Relaxed surfaces of CaO2 (I4/mcm)

Miller indices refer to the conventional cell with roughly a = 4.8 Å, c = 6.2 Å. A slab's termination, or an adsorbate's site, needn't be the most stable one. Unless it was free, the lattice is the bulk crystal's, which may come from another functional.

A (112) slab (10 Ca and 20 O atoms), relaxed in r2SCAN+rVV10:
30
Lattice="4.5117 0 0 0 6.6843 0 0 0 26.2456" pbc="T T F"
O 3.892 4.251 7.598
O 3.893 5.759 7.609
Ca 1.639 5.008 7.656
O 1.024 1.672 9.308
Ca 3.963 0.034 9.747
Ca 3.962 3.31 9.746
O 1.641 4.268 9.795
O 1.642 5.76 9.794
O 2.201 1.672 10.231
O 3.619 5.014 11.457
Ca 1.9 0.011 11.999
O 4.146 0.927 12.021
O 4.147 2.416 12.02
Ca 1.901 3.331 11.999
O 0.196 5.013 12.476
O 1.564 1.671 13.77
Ca 4.37 3.353 14.247
O 2.125 4.269 14.225
O 2.125 5.758 14.225
Ca 4.371 6.674 14.247
O 2.652 1.671 14.788
O 4.07 5.013 16.014
O 0.118 0.924 16.451
O 0.118 2.417 16.45
Ca 2.309 3.374 16.499
Ca 2.309 6.65 16.499
O 0.735 5.012 16.937
O 2.378 0.926 18.637
Ca 0.121 1.677 18.59
O 2.379 2.434 18.647

A (112) slab (10 Ca and 20 O atoms), relaxed in r2SCAN+rVV10:
30
Lattice="4.5117 0 0 0 6.6843 0 0 0 25.0015" pbc="T T F"
O 2.995 5.013 7.649
O 3.7 0.923 8.048
O 3.7 2.419 8.048
Ca 1.515 3.352 8.061
Ca 1.515 6.675 8.061
O 4.241 5.013 8.469
O 1.156 1.671 9.738
Ca 3.935 -0.001 10.244
Ca 3.935 3.343 10.244
O 1.666 4.27 10.258
O 1.666 5.757 10.258
O 2.239 1.671 10.759
O 3.599 5.013 12.002
Ca 1.898 0.001 12.501
O 4.154 0.925 12.501
O 4.154 2.417 12.501
Ca 1.898 3.342 12.501
O 0.196 5.013 12.999
O 1.556 1.671 14.242
O 2.13 4.27 14.743
O 2.13 5.757 14.743
Ca 4.372 -0.001 14.758
Ca 4.372 3.343 14.758
O 2.639 1.671 15.263
O 4.066 5.013 16.532
Ca 2.28 3.352 16.941
Ca 2.28 6.675 16.941
O 0.095 0.923 16.954
O 0.095 2.419 16.954
O 0.8 5.013 17.353

A (213) slab (32 Ca and 64 O atoms), relaxed in r2SCAN+rVV10:
96
Lattice="9.0234 0 0 2.4758 10.2748 0 0 0 25.9743" pbc="T T F"
Ca 3.111 8.758 7.299
Ca 7.623 8.758 7.299
O 4.464 0.814 7.476
O 8.976 0.814 7.476
O 5.397 8.317 7.551
O 9.909 8.317 7.551
O 3.972 4.548 8.123
O 8.484 4.548 8.123
Ca 0.921 2.741 8.23
Ca 5.432 2.741 8.23
O 3.445 1.444 8.261
O 7.956 1.444 8.261
Ca 5.382 6.384 8.72
Ca 9.894 6.384 8.72
O 2.742 4.393 8.932
O 7.254 4.393 8.932
O 3.192 7.206 9.124
O 7.704 7.206 9.124
O 3.238 8.63 9.54
O 7.75 8.63 9.54
Ca 5.484 9.64 9.456
Ca 9.996 9.64 9.456
O 1.412 1.045 9.812
O 5.924 1.045 9.812
Ca 3.085 2.543 10.48
Ca 7.597 2.543 10.48
O 5.329 3.441 10.628
O 9.841 3.441 10.628
O 0.272 0.814 10.666
O 4.784 0.814 10.666
O 5.276 4.897 10.873
O 9.787 4.897 10.873
O 5.779 7.545 10.942
O 10.29 7.545 10.942
Ca 2.982 5.795 10.997
Ca 7.494 5.795 10.997
Ca 3.021 9.044 11.847
Ca 7.532 9.044 11.847
O 4.713 7.316 11.93
O 9.225 7.316 11.93
O 5.305 9.969 12.101
O 9.817 9.969 12.101
O 2.855 1.116 12.49
O 7.367 1.116 12.49
O 3.374 3.782 12.476
O 7.886 3.782 12.476
Ca 0.608 2.022 12.683
Ca 5.12 2.022 12.683
Ca 5.044 5.322 13.237
Ca 9.555 5.322 13.237
O 2.278 3.561 13.445
O 6.79 3.561 13.445
O 2.797 6.228 13.43
O 7.308 6.228 13.43
O 2.823 7.65 13.819
O 7.334 7.65 13.819
O 0.939 0.028 13.991
O 5.451 0.028 13.991
Ca 5.107 8.575 14.074
Ca 9.619 8.575 14.074
Ca 2.67 1.549 14.924
Ca 7.182 1.549 14.924
O 4.888 2.446 15.047
O 9.4 2.446 15.047
O 6.861 10.074 14.979
O 11.373 10.074 14.979
O 4.835 3.903 15.292
O 9.346 3.903 15.292
O 5.38 6.53 15.255
O 9.892 6.53 15.255
Ca 2.567 4.8 15.441
Ca 7.079 4.8 15.441
O 4.24 6.299 16.109
O 8.752 6.299 16.109
O 4.89 8.989 16.38
O 9.401 8.989 16.38
Ca 2.644 7.979 16.464
Ca 7.155 7.979 16.464
O 2.46 0.138 16.796
O 6.971 0.138 16.796
O 2.91 2.951 16.989
O 7.422 2.951 16.989
Ca 0.27 0.96 17.201
Ca 4.781 0.96 17.201
Ca 4.732 4.603 17.691
Ca 9.243 4.603 17.691
O 2.208 5.9 17.659
O 6.719 5.9 17.659
O 1.68 2.795 17.797
O 6.192 2.795 17.797
O 5.7 6.53 18.445
O 10.212 6.53 18.445
O 2.731 9.302 18.37
O 7.243 9.302 18.37
Ca 5.017 8.861 18.622
Ca 9.529 8.861 18.622

A (201) slab (20 Ca and 40 O atoms), relaxed in r2SCAN+rVV10:
60
Lattice="4.7265 0 0 0 13.0119 0 0 0 26.1484" pbc="T T F"
Ca 2.278 10.212 7.387
O 4.641 10.205 7.365
O 4.152 1.575 7.9
Ca 4.659 8.082 7.895
O 2.229 8.073 8.27
O 2.161 12.067 8.578
O 0.646 4.777 8.67
O 0.485 1.546 8.809
Ca 2.389 2.914 8.754
Ca 4.535 12.223 8.867
O 4.226 4.44 9.552
O 2.66 11.089 9.557
Ca 2.359 6.095 9.667
O 4.175 7.635 9.987
O 2.981 1.183 10.15
Ca 2.294 9.029 10.531
O 0.629 7.293 10.791
O 1.897 3.999 10.91
O 0.449 10.663 10.859
Ca 0.049 2.346 11.025
O 1.932 0.982 11.07
O 4.15 10.278 11.79
Ca 2.357 11.878 11.846
O 2.908 3.696 11.944
Ca 0.004 5.268 11.908
O 2.836 6.84 11.973
O 4.257 0.417 12.311
Ca 4.662 8.165 12.832
O 1.79 9.766 12.918
O 1.812 6.508 12.981
O 0.574 0.061 13.23
O 0.551 3.319 13.167
Ca 2.428 1.661 13.316
O 2.833 9.41 13.838
O 4.254 2.986 14.176
Ca 2.359 4.558 14.241
O 4.182 6.131 14.204
Ca 0.006 10.961 14.302
O 2.94 12.561 14.358
Ca 2.314 7.481 15.123
O 0.431 8.845 15.078
O 0.466 5.828 15.239
O 1.915 12.175 15.29
O 1.734 2.534 15.357
Ca 0.07 0.797 15.618
O 4.109 8.644 15.998
O 2.914 2.191 16.161
Ca 0.005 3.732 16.481
O 2.864 5.386 16.597
O 4.43 11.75 16.591
O 1.879 8.28 17.34
Ca 2.555 10.616 17.281
Ca 4.7 6.913 17.395
O 1.717 5.049 17.478
O 0.202 10.771 17.57
O 0.134 1.753 17.879
O 2.938 8.251 18.248
Ca 2.43 1.745 18.254
Ca 0.085 12.626 18.761
O 2.449 12.634 18.783
